Relaxed structures from a DFT study of O3 adsorbed on bare NiSi(010), in the setting Pnma, whose b is the shortest axis

They can include metastable forms and reference structures, such as a clean host or a free molecule. Learned potentials proposed many of the starting structures, and made any amorphous part.

A slab (Ni40O3Si40), relaxed in r2SCAN+rVV10 with the first 32 atoms held:
83
Lattice="10.1792 0 0 0 11.0949 0 0 0 24" pbc="T T F"
Si 4.181 0.468 5
Si 9.271 0.468 5
Si 1.636 2.305 5
Si 6.726 2.305 5
Ni 5.048 3.819 5
Ni 10.138 3.819 5
Ni 2.503 4.502 5
Ni 7.593 4.502 5
Si 4.181 6.016 5
Si 9.271 6.016 5
Si 1.636 7.853 5
Si 6.726 7.853 5
Ni 5.048 9.367 5
Ni 10.138 9.367 5
Ni 2.503 10.049 5
Ni 7.593 10.049 5
Ni 2.586 1.046 6.674
Ni 7.676 1.046 6.674
Ni 0.041 1.728 6.674
Ni 5.131 1.728 6.674
Si 3.453 3.242 6.674
Si 8.543 3.242 6.674
Si 0.908 5.079 6.674
Si 5.998 5.079 6.674
Ni 2.586 6.593 6.674
Ni 7.676 6.593 6.674
Ni 0.041 7.276 6.674
Ni 5.131 7.276 6.674
Si 3.453 8.79 6.674
Si 8.543 8.79 6.674
Si 0.908 10.627 6.674
Si 5.998 10.627 6.674
Si 4.177 0.308 8.197
Si 9.272 0.297 8.195
Si 1.637 2.475 8.203
Si 6.719 2.471 8.189
Ni 5.009 3.915 8.345
Ni 10.108 3.929 8.39
Ni 2.484 4.601 8.377
Ni 7.574 4.592 8.362
Si 4.172 6.124 8.438
Si 9.258 6.102 8.4
Si 1.631 7.758 8.416
Si 6.706 7.758 8.411
Ni 5.029 9.273 8.376
Ni 10.122 9.273 8.373
Ni 7.558 9.946 8.367
Ni 2.475 9.951 8.361
Ni 2.586 1.066 9.643
Ni 7.672 1.061 9.612
Ni 0.04 1.709 9.628
Ni 5.124 1.714 9.633
Si 3.423 3.17 9.918
Si 8.508 3.15 9.908
Si 0.885 10.71 9.92
Si 5.968 10.708 9.911
Si 6.033 5.011 10.145
Si 0.908 5.045 10.214
Ni 2.554 6.64 10.238
Ni 7.649 6.624 10.178
Ni 0.007 7.243 10.172
Si 3.522 8.848 10.173
Si 8.538 8.835 10.172
Ni 5.117 7.21 10.287
Ni 5.023 3.394 11.5
Ni 10.077 3.416 11.494
Ni 2.495 10.466 11.497
Ni 7.545 10.475 11.491
Si 4.306 0.826 11.593
Si 9.343 0.856 11.578
Si 1.706 1.933 11.579
Si 6.808 1.884 11.588
Ni 7.5 4.12 11.58
Ni 2.429 4.156 11.601
Si 4.146 5.566 11.632
Si 1.579 8.313 11.567
Ni 5.027 9.687 11.603
Ni 10.049 9.721 11.583
Si 9.155 5.65 11.687
Si 6.742 8.179 11.752
O 9.169 6.404 13.218
O 7.239 7.757 13.32
O 7.75 6.415 13.567

A slab (Ni40O3Si40), relaxed in r2SCAN+rVV10 with the first 32 atoms held:
83
Lattice="10.1792 0 0 0 11.0949 0 0 0 24" pbc="T T F"
Si 4.181 0.468 5
Si 9.271 0.468 5
Si 1.636 2.305 5
Si 6.726 2.305 5
Ni 5.048 3.819 5
Ni 10.138 3.819 5
Ni 2.503 4.502 5
Ni 7.593 4.502 5
Si 4.181 6.016 5
Si 9.271 6.016 5
Si 1.636 7.853 5
Si 6.726 7.853 5
Ni 5.048 9.367 5
Ni 10.138 9.367 5
Ni 2.503 10.049 5
Ni 7.593 10.049 5
Ni 2.586 1.046 6.674
Ni 7.676 1.046 6.674
Ni 0.041 1.728 6.674
Ni 5.131 1.728 6.674
Si 3.453 3.242 6.674
Si 8.543 3.242 6.674
Si 0.908 5.079 6.674
Si 5.998 5.079 6.674
Ni 2.586 6.593 6.674
Ni 7.676 6.593 6.674
Ni 0.041 7.276 6.674
Ni 5.131 7.276 6.674
Si 3.453 8.79 6.674
Si 8.543 8.79 6.674
Si 0.908 10.627 6.674
Si 5.998 10.627 6.674
Si 4.144 0.416 8.268
Si 9.261 0.464 8.347
Si 1.643 2.322 8.339
Si 6.772 2.338 8.319
Ni 5.04 3.827 8.309
Ni 10.131 3.82 8.34
Ni 2.479 4.519 8.325
Si 4.16 6.011 8.333
Si 6.712 7.846 8.338
Ni 7.592 10.046 8.348
Ni 7.585 4.506 8.367
Si 9.271 6.01 8.351
Si 1.617 7.833 8.362
Ni 5.032 9.354 8.363
Ni 10.134 9.371 8.385
Ni 2.481 10.037 8.357
Ni 5.117 1.727 9.747
Ni 2.642 1.1 10.026
Ni 0.06 1.72 9.993
Si 8.556 3.215 10.018
Si 3.463 3.275 9.98
Si 5.941 5.046 10.023
Ni 2.577 6.597 10.047
Ni 7.633 6.565 10.001
Ni 5.109 7.227 10.017
Si 8.528 8.724 10.01
Si 3.441 8.757 10.03
Si 0.951 10.685 10.039
Si 6.013 10.698 9.974
Ni 7.664 1.101 10.064
Si 0.914 5.066 10.055
Ni 0.029 7.235 10.056
Ni 7.465 4.381 11.514
Ni 5.034 9.414 11.464
Ni 10.088 9.419 11.49
Ni 7.546 10.025 11.474
Si 4.319 0.493 11.602
Si 1.676 2.388 11.622
Ni 4.997 3.765 11.591
Ni 10.089 3.79 11.576
Ni 2.481 4.483 11.576
Si 9.184 5.853 11.605
Si 6.716 7.92 11.632
Si 1.65 8.009 11.632
Ni 2.533 10.118 11.55
Si 9.231 0.445 11.657
Si 4.218 5.9 11.688
Si 6.801 2.183 11.963
O 5.195 1.728 12.434
O 9.057 1.511 12.995
O 7.605 1.519 13.311

A slab (Ni40O3Si40), relaxed in r2SCAN+rVV10 with the first 32 atoms held:
83
Lattice="10.1792 0 0 0 11.0949 0 0 0 24" pbc="T T F"
Si 4.181 0.468 5
Si 9.271 0.468 5
Si 1.636 2.305 5
Si 6.726 2.305 5
Ni 5.048 3.819 5
Ni 10.138 3.819 5
Ni 2.503 4.502 5
Ni 7.593 4.502 5
Si 4.181 6.016 5
Si 9.271 6.016 5
Si 1.636 7.853 5
Si 6.726 7.853 5
Ni 5.048 9.367 5
Ni 10.138 9.367 5
Ni 2.503 10.049 5
Ni 7.593 10.049 5
Ni 2.586 1.046 6.674
Ni 7.676 1.046 6.674
Ni 0.041 1.728 6.674
Ni 5.131 1.728 6.674
Si 3.453 3.242 6.674
Si 8.543 3.242 6.674
Si 0.908 5.079 6.674
Si 5.998 5.079 6.674
Ni 2.586 6.593 6.674
Ni 7.676 6.593 6.674
Ni 0.041 7.276 6.674
Ni 5.131 7.276 6.674
Si 3.453 8.79 6.674
Si 8.543 8.79 6.674
Si 0.908 10.627 6.674
Si 5.998 10.627 6.674
Si 4.194 0.449 8.324
Si 9.247 0.473 8.34
Si 1.604 2.321 8.31
Si 6.714 2.308 8.347
Ni 10.117 3.813 8.322
Ni 2.495 4.498 8.319
Si 4.191 5.984 8.311
Si 1.622 7.888 8.306
Ni 5.048 9.361 8.336
Ni 10.117 9.359 8.311
Ni 2.486 10.049 8.336
Ni 5.052 3.833 8.393
Ni 7.595 4.505 8.36
Si 9.248 6.021 8.353
Si 6.764 7.847 8.391
Ni 7.58 10.041 8.376
Ni 2.551 1.028 9.901
Ni 2.583 6.619 9.877
Ni 7.648 1.044 10.026
Ni 0.049 1.676 10.027
Ni 5.1 1.721 10.024
Si 3.411 3.219 9.993
Si 8.594 3.217 10.026
Si 0.939 5.031 9.988
Si 6.064 5.169 10.02
Ni 0.097 7.251 9.979
Ni 5.094 7.28 9.953
Si 3.417 8.764 10.003
Si 8.62 8.815 10.046
Si 0.843 10.632 9.977
Si 5.956 10.664 10.025
Ni 7.736 6.689 10.188
Ni 0.009 3.737 11.537
Ni 4.995 3.909 11.454
Ni 7.651 4.532 11.526
Ni 4.896 9.501 11.529
Ni 2.4 10.055 11.524
Si 6.732 2.478 11.565
Ni 2.52 4.467 11.577
Ni 10.113 9.452 11.62
Ni 7.47 9.954 11.551
Si 9.185 0.387 11.652
Si 3.994 0.546 11.7
Si 1.789 2.306 11.694
Si 9.514 5.892 11.774
Si 6.46 7.858 11.755
Si 4.383 6.069 11.911
Si 1.47 7.172 11.951
O 2.809 6.338 12.597
O 1.45 8.685 12.562
O 5.482 6.967 12.828

A slab (Ni40O3Si40), relaxed in r2SCAN+rVV10 with the first 32 atoms held:
83
Lattice="10.1792 0 0 0 11.0949 0 0 0 24" pbc="T T F"
Si 4.181 0.468 5
Si 9.271 0.468 5
Si 1.636 2.305 5
Si 6.726 2.305 5
Ni 5.048 3.819 5
Ni 10.138 3.819 5
Ni 2.503 4.502 5
Ni 7.593 4.502 5
Si 4.181 6.016 5
Si 9.271 6.016 5
Si 1.636 7.853 5
Si 6.726 7.853 5
Ni 5.048 9.367 5
Ni 10.138 9.367 5
Ni 2.503 10.049 5
Ni 7.593 10.049 5
Ni 2.586 1.046 6.674
Ni 7.676 1.046 6.674
Ni 0.041 1.728 6.674
Ni 5.131 1.728 6.674
Si 3.453 3.242 6.674
Si 8.543 3.242 6.674
Si 0.908 5.079 6.674
Si 5.998 5.079 6.674
Ni 2.586 6.593 6.674
Ni 7.676 6.593 6.674
Ni 0.041 7.276 6.674
Ni 5.131 7.276 6.674
Si 3.453 8.79 6.674
Si 8.543 8.79 6.674
Si 0.908 10.627 6.674
Si 5.998 10.627 6.674
Si 1.585 2.32 8.301
Ni 2.481 4.487 8.349
Si 4.183 5.962 8.292
Si 9.22 6.004 8.311
Si 1.631 7.908 8.286
Si 6.748 7.864 8.337
Ni 10.11 9.401 8.349
Ni 2.497 10.067 8.318
Ni 7.582 10.076 8.341
Si 4.232 0.47 8.364
Si 9.273 0.509 8.397
Si 6.701 2.256 8.389
Ni 5.051 3.794 8.368
Ni 10.113 3.812 8.351
Ni 7.583 4.471 8.359
Ni 5.049 9.386 8.359
Ni 2.565 1.042 9.851
Ni 2.597 6.619 9.889
Ni 0.018 7.3 9.873
Ni 5.117 7.296 9.877
Si 3.44 3.218 10.009
Si 8.597 3.26 10.048
Si 0.892 5.149 9.97
Si 6.033 5.116 10.018
Si 3.415 8.754 9.973
Si 8.472 8.768 9.999
Ni 7.659 1.063 10.133
Ni 7.69 6.602 10.079
Si 0.934 10.558 10.065
Si 6.03 10.561 10.096
Ni 5.077 1.632 10.214
Ni 0.099 1.669 10.219
Ni 0.029 3.873 11.544
Ni 4.967 3.913 11.472
Ni 2.494 4.639 11.49
Si 9.211 0.363 11.613
Si 6.676 2.437 11.643
Ni 7.66 4.595 11.645
Si 4.275 6.085 11.644
Ni 10.061 9.163 11.579
Ni 4.881 9.388 11.584
Ni 2.371 9.755 11.601
Si 1.813 2.425 11.717
Si 9.482 6.05 11.701
Si 1.545 7.564 11.715
Si 6.521 7.788 11.713
Ni 7.49 9.867 11.672
Si 3.773 0.445 11.757
O 2.744 1.413 12.713
O 7.402 3.096 12.912
O 9.195 10.441 12.867

A slab (Ni40O3Si40), relaxed in rev-vdW-DF2 with the first 32 atoms held:
83
Lattice="10.2708 0 0 0 11.1947 0 0 0 24.216" pbc="T T F"
Si 4.219 0.472 5.045
Si 9.354 0.472 5.045
Si 1.651 2.326 5.045
Si 6.787 2.326 5.045
Ni 5.093 3.853 5.045
Ni 10.229 3.853 5.045
Ni 2.526 4.543 5.045
Ni 7.661 4.543 5.045
Si 4.219 6.07 5.045
Si 9.354 6.07 5.045
Si 1.651 7.924 5.045
Si 6.787 7.924 5.045
Ni 5.093 9.451 5.045
Ni 10.229 9.451 5.045
Ni 2.526 10.139 5.045
Ni 7.661 10.139 5.045
Ni 2.609 1.055 6.734
Ni 7.745 1.055 6.734
Ni 0.041 1.744 6.734
Ni 5.177 1.744 6.734
Si 3.484 3.271 6.734
Si 8.62 3.271 6.734
Si 0.916 5.125 6.734
Si 6.052 5.125 6.734
Ni 2.609 6.652 6.734
Ni 7.745 6.652 6.734
Ni 0.041 7.341 6.734
Ni 5.177 7.341 6.734
Si 3.484 8.869 6.734
Si 8.62 8.869 6.734
Si 0.916 10.723 6.734
Si 6.052 10.723 6.734
Si 4.216 5.92 8.284
Si 9.332 5.932 8.286
Si 1.631 8.074 8.272
Si 6.778 8.065 8.296
Ni 5.076 3.771 8.438
Ni 10.204 3.769 8.446
Ni 2.494 4.444 8.435
Ni 7.628 4.451 8.429
Ni 10.193 9.549 8.425
Ni 2.506 10.22 8.424
Ni 7.643 10.227 8.439
Si 4.195 0.551 8.463
Si 9.335 0.579 8.509
Si 1.617 2.239 8.477
Si 6.766 2.236 8.482
Ni 5.067 9.548 8.455
Ni 2.603 6.675 9.72
Ni 7.737 6.674 9.787
Ni 0.03 7.326 9.753
Ni 5.177 7.313 9.774
Si 0.893 5.202 9.988
Si 6.035 5.184 10.022
Si 3.459 8.781 9.985
Si 8.596 8.809 10.005
Ni 2.594 1.094 10.24
Ni 5.142 1.706 10.241
Si 3.485 3.316 10.243
Si 8.679 3.324 10.239
Si 0.968 10.665 10.228
Ni 7.717 1.099 10.305
Si 6.064 10.691 10.263
Ni 0.033 1.686 10.367
Ni 7.655 4.895 11.608
Ni 2.475 4.955 11.585
Ni 5.03 9.115 11.591
Ni 10.209 9.072 11.597
Si 9.326 0.06 11.745
Si 6.735 2.733 11.69
Ni 5.003 4.148 11.69
Ni 10.202 4.154 11.683
Si 4.308 6.388 11.713
Si 9.468 6.379 11.708
Si 1.719 7.52 11.706
Si 6.847 7.624 11.706
Ni 2.441 9.754 11.673
Ni 7.593 9.839 11.69
Si 4.1 0.119 11.779
Si 1.658 2.674 11.836
O 4.138 0.729 13.376
O 2.12 2.053 13.364
O 3.607 2.097 13.489

A slab (Ni40O3Si40), relaxed in vdW-DF2 with the first 32 atoms held:
83
Lattice="10.5823 0 0 0 11.5342 0 0 0 24.9504" pbc="T T F"
Si 4.347 0.486 5.198
Si 9.638 0.486 5.198
Si 1.701 2.396 5.198
Si 6.992 2.396 5.198
Ni 5.248 3.97 5.198
Ni 10.54 3.97 5.198
Ni 2.602 4.68 5.198
Ni 7.894 4.68 5.198
Si 4.347 6.254 5.198
Si 9.638 6.254 5.198
Si 1.701 8.164 5.198
Si 6.992 8.164 5.198
Ni 5.248 9.738 5.198
Ni 10.54 9.738 5.198
Ni 2.602 10.447 5.198
Ni 7.894 10.447 5.198
Ni 2.688 1.087 6.938
Ni 7.98 1.087 6.938
Ni 0.043 1.796 6.938
Ni 5.334 1.796 6.938
Si 3.59 3.37 6.938
Si 8.881 3.37 6.938
Si 0.944 5.28 6.938
Si 6.236 5.28 6.938
Ni 2.688 6.854 6.938
Ni 7.98 6.854 6.938
Ni 0.043 7.564 6.938
Ni 5.334 7.564 6.938
Si 3.59 9.138 6.938
Si 8.881 9.138 6.938
Si 0.944 11.048 6.938
Si 6.236 11.048 6.938
Si 9.566 0.42 8.574
Si 4.287 0.46 8.623
Ni 5.26 3.995 8.634
Ni 10.555 3.998 8.63
Si 4.332 6.226 8.65
Si 9.579 6.223 8.631
Si 1.669 8.172 8.641
Si 1.737 2.428 8.656
Si 6.995 2.414 8.664
Ni 7.88 4.638 8.682
Ni 2.609 4.655 8.675
Si 6.922 8.171 8.658
Ni 5.25 9.787 8.726
Ni 10.542 9.764 8.676
Ni 2.613 10.406 8.671
Ni 7.878 10.41 8.677
Ni 0.027 1.756 10.126
Ni 5.343 1.743 10.245
Ni 0.005 7.511 10.316
Si 3.708 3.371 10.361
Si 8.975 3.37 10.373
Si 0.923 5.34 10.363
Ni 2.654 6.851 10.362
Ni 7.876 6.879 10.369
Ni 5.274 7.465 10.442
Si 3.594 9.045 10.389
Si 8.858 9.047 10.373
Si 1.008 11.134 10.358
Ni 8.019 1.185 10.514
Si 6.134 5.253 10.482
Si 6.307 11.147 10.453
Ni 2.662 1.242 10.581
Ni 10.55 9.719 11.792
Ni 2.467 4.53 11.901
Ni 7.898 4.717 11.864
Ni 5.218 9.79 11.851
Ni 2.574 10.392 11.876
Ni 7.955 10.441 11.932
Ni 10.456 4.178 11.969
Si 4.287 0.407 12.108
Si 9.793 0.367 12.088
Si 7.07 2.608 12.057
Si 4.193 6.09 12.137
Si 9.545 6.33 12.126
Si 1.707 8.241 12.076
Si 6.983 8.323 12.053
Si 1.286 2.338 12.182
Ni 5.117 3.881 12.173
O 0.18 1.375 13.086
O 4.756 1.255 13.483
O 4.271 2.77 13.481

A slab (Ni40O3Si40), relaxed in rev-vdW-DF2 with the first 32 atoms held:
83
Lattice="10.2708 0 0 0 11.1947 0 0 0 24.216" pbc="T T F"
Si 4.219 0.472 5.045
Si 9.354 0.472 5.045
Si 1.651 2.326 5.045
Si 6.787 2.326 5.045
Ni 5.093 3.853 5.045
Ni 10.229 3.853 5.045
Ni 2.526 4.543 5.045
Ni 7.661 4.543 5.045
Si 4.219 6.07 5.045
Si 9.354 6.07 5.045
Si 1.651 7.924 5.045
Si 6.787 7.924 5.045
Ni 5.093 9.451 5.045
Ni 10.229 9.451 5.045
Ni 2.526 10.139 5.045
Ni 7.661 10.139 5.045
Ni 2.609 1.055 6.734
Ni 7.745 1.055 6.734
Ni 0.041 1.744 6.734
Ni 5.177 1.744 6.734
Si 3.484 3.271 6.734
Si 8.62 3.271 6.734
Si 0.916 5.125 6.734
Si 6.052 5.125 6.734
Ni 2.609 6.652 6.734
Ni 7.745 6.652 6.734
Ni 0.041 7.341 6.734
Ni 5.177 7.341 6.734
Si 3.484 8.869 6.734
Si 8.62 8.869 6.734
Si 0.916 10.723 6.734
Si 6.052 10.723 6.734
Si 4.214 0.459 8.4
Si 9.316 0.482 8.412
Si 1.606 2.335 8.387
Si 6.758 2.326 8.417
Ni 10.204 3.85 8.391
Ni 2.514 4.533 8.39
Ni 7.659 4.543 8.424
Si 4.213 6.037 8.38
Si 9.316 6.079 8.427
Si 1.627 7.955 8.379
Ni 5.09 9.449 8.405
Ni 10.207 9.448 8.38
Ni 2.503 10.136 8.413
Ni 7.645 10.129 8.448
Ni 5.092 3.87 8.466
Si 6.814 7.917 8.464
Ni 2.568 1.043 10.001
Ni 2.605 6.681 9.971
Ni 5.138 7.338 10.025
Ni 7.709 1.061 10.106
Ni 0.037 1.694 10.108
Ni 5.141 1.736 10.111
Si 3.444 3.251 10.083
Si 8.666 3.254 10.106
Si 0.954 5.069 10.067
Si 6.134 5.211 10.099
Ni 0.097 7.311 10.058
Si 3.454 8.844 10.088
Si 8.717 8.905 10.127
Si 0.85 10.732 10.064
Si 6.017 10.758 10.101
Ni 7.806 6.764 10.287
Ni 10.265 3.782 11.632
Ni 5.036 3.955 11.552
Ni 7.715 4.572 11.629
Ni 4.942 9.594 11.624
Ni 7.537 10.037 11.645
Ni 2.424 10.143 11.619
Si 6.781 2.499 11.679
Ni 2.531 4.5 11.68
Ni 10.197 9.561 11.732
Si 9.245 0.413 11.768
Si 4.037 0.544 11.808
Si 1.768 2.332 11.795
Si 9.583 5.952 11.873
Si 6.506 7.931 11.853
Si 4.389 6.124 12.004
Si 1.482 7.244 12.052
O 2.819 6.402 12.728
O 1.448 8.77 12.668
O 5.5 7.04 12.918

A slab (Ni40O3Si40), relaxed in vdW-DF2 with the first 32 atoms held:
83
Lattice="10.5823 0 0 0 11.5342 0 0 0 24.9504" pbc="T T F"
Si 4.347 0.486 5.198
Si 9.638 0.486 5.198
Si 1.701 2.396 5.198
Si 6.992 2.396 5.198
Ni 5.248 3.97 5.198
Ni 10.54 3.97 5.198
Ni 2.602 4.68 5.198
Ni 7.894 4.68 5.198
Si 4.347 6.254 5.198
Si 9.638 6.254 5.198
Si 1.701 8.164 5.198
Si 6.992 8.164 5.198
Ni 5.248 9.738 5.198
Ni 10.54 9.738 5.198
Ni 2.602 10.447 5.198
Ni 7.894 10.447 5.198
Ni 2.688 1.087 6.938
Ni 7.98 1.087 6.938
Ni 0.043 1.796 6.938
Ni 5.334 1.796 6.938
Si 3.59 3.37 6.938
Si 8.881 3.37 6.938
Si 0.944 5.28 6.938
Si 6.236 5.28 6.938
Ni 2.688 6.854 6.938
Ni 7.98 6.854 6.938
Ni 0.043 7.564 6.938
Ni 5.334 7.564 6.938
Si 3.59 9.138 6.938
Si 8.881 9.138 6.938
Si 0.944 11.048 6.938
Si 6.236 11.048 6.938
Si 1.642 2.413 8.632
Ni 10.524 3.982 8.638
Ni 2.613 4.637 8.641
Si 4.327 6.209 8.62
Si 9.567 6.215 8.618
Si 1.667 8.234 8.599
Ni 10.529 9.768 8.627
Si 4.33 0.469 8.659
Si 9.584 0.485 8.66
Si 6.933 2.404 8.655
Ni 5.267 4.025 8.736
Ni 7.897 4.633 8.661
Si 7.015 8.18 8.722
Ni 5.27 9.77 8.654
Ni 2.596 10.426 8.669
Ni 7.898 10.413 8.711
Ni 2.647 6.924 10.2
Ni 0.064 7.461 10.233
Ni 2.616 1.096 10.3
Si 1.014 5.25 10.332
Ni 5.3 7.518 10.311
Ni 7.911 1.136 10.405
Ni 10.578 1.721 10.41
Ni 5.28 1.774 10.443
Si 3.553 3.311 10.387
Si 8.923 3.327 10.411
Si 6.39 5.406 10.392
Si 3.603 9.076 10.351
Si 9.076 9.179 10.422
Si 0.858 11.088 10.377
Si 6.216 11.117 10.394
Ni 8.03 7.073 10.687
Ni 5.181 4.146 11.835
Ni 0.012 3.942 11.884
Ni 7.994 4.726 11.929
Ni 5.092 9.907 11.905
Ni 7.77 10.277 11.93
Ni 2.511 10.404 11.881
Si 6.949 2.662 12.021
Ni 2.597 4.566 11.992
Si 1.758 2.425 12.129
Ni 10.482 9.951 12.114
Si 9.423 0.419 12.157
Si 4.108 0.506 12.171
Si 9.922 6.14 12.205
Si 6.605 8.184 12.25
Si 4.505 6.284 12.438
Si 1.513 7.427 12.42
O 1.448 8.986 12.939
O 2.911 6.63 13.049
O 5.62 7.24 13.303
